Relaxed point defects in TlTb5Te4 (I4/m)

Each is one defect in a periodic cell, named by the atoms that it adds and removes. Nearby atoms may have rearranged, and its site needn't be the most stable one. Unless it was free, the lattice is the bulk crystal's, which may come from another functional.

One interstitial Cl atom (ClTb35Te28Tl7), relaxed in r2SCAN+rVV10 with the lattice free:
71
Lattice="0.0284 -9.8 0.0165 9.7781 -0.0283 -0.0264 14.5657 14.6209 21.5561" pbc="T T T"
Tb 6.95 -8.871 0.01
Te 7.843 -5.872 0.004
Tb 4.896 -4.923 -0.005
Te 1.945 -3.968 0.023
Tb 8.828 -2.889 -0.012
Te 5.836 -1.969 0.003
Tl 9.762 -0.041 -0.013
Tb 0.953 -6.971 0.102
Tb 2.831 -0.961 0.084
Te 10.734 -6.872 3.12
Tb 7.74 -5.888 3.079
Tl 4.896 -4.914 3.07
Tb 11.833 -3.977 3.079
Te 8.845 -2.995 3.056
Tb 5.865 -2.07 3.081
Te 2.961 -0.956 3.125
Tb 9.769 -0.032 3.07
Te 6.809 0.925 3.069
Tb 3.917 2.04 3.066
Tb 4.904 -4.913 6.134
Te 11.722 -3.986 6.147
Tb 8.829 -2.872 6.119
Tl 9.776 -0.026 6.144
Tb 6.932 0.94 6.144
Te 13.719 1.9 6.126
Te 7.835 3.934 6.143
Te 5.836 -1.952 6.157
Tb 12.622 -0.991 6.162
Tb 10.727 2.821 6.163
Tl 14.659 4.859 9.143
Te 8.838 -2.981 9.18
Tb 15.623 -2.094 9.202
Te 12.733 -0.982 9.229
Tb 9.775 -0.016 9.223
Te 6.813 0.927 9.228
Tb 13.699 2.014 9.21
Te 10.71 2.938 9.237
Tb 7.718 3.917 9.22
Tb 11.811 5.822 9.197
Tb 14.66 4.851 12.179
Tb 8.823 6.944 12.206
Tb 12.63 -0.976 12.298
Tl 9.787 -0.006 12.299
Tb 16.718 0.916 12.28
Te 13.73 1.89 12.293
Tb 10.753 2.828 12.312
Te 17.629 3.908 12.285
Te 11.703 5.828 12.28
Te 15.591 7.819 12.282
Tl 14.448 4.704 15.125
Te 18.744 6.863 15.178
Te 16.58 0.881 15.375
Tb 13.663 1.917 15.41
Te 10.682 2.935 15.409
Tb 17.493 3.862 15.373
Tb 11.793 5.804 15.406
Tb 15.546 7.707 15.359
Te 12.675 8.779 15.376
Tb 19.525 9.784 15.362
Cl 16.462 5.775 16.893
Tb 18.452 6.836 18.407
Tb 14.56 4.83 18.51
Te 21.381 5.746 18.473
Tb 22.244 8.769 18.461
Tl 19.442 9.677 18.455
Tb 16.638 10.671 18.462
Te 13.679 11.669 18.486
Tb 20.516 12.487 18.464
Te 17.704 3.669 18.666
Te 15.365 7.971 18.662
Te 18.521 6.747 21.528
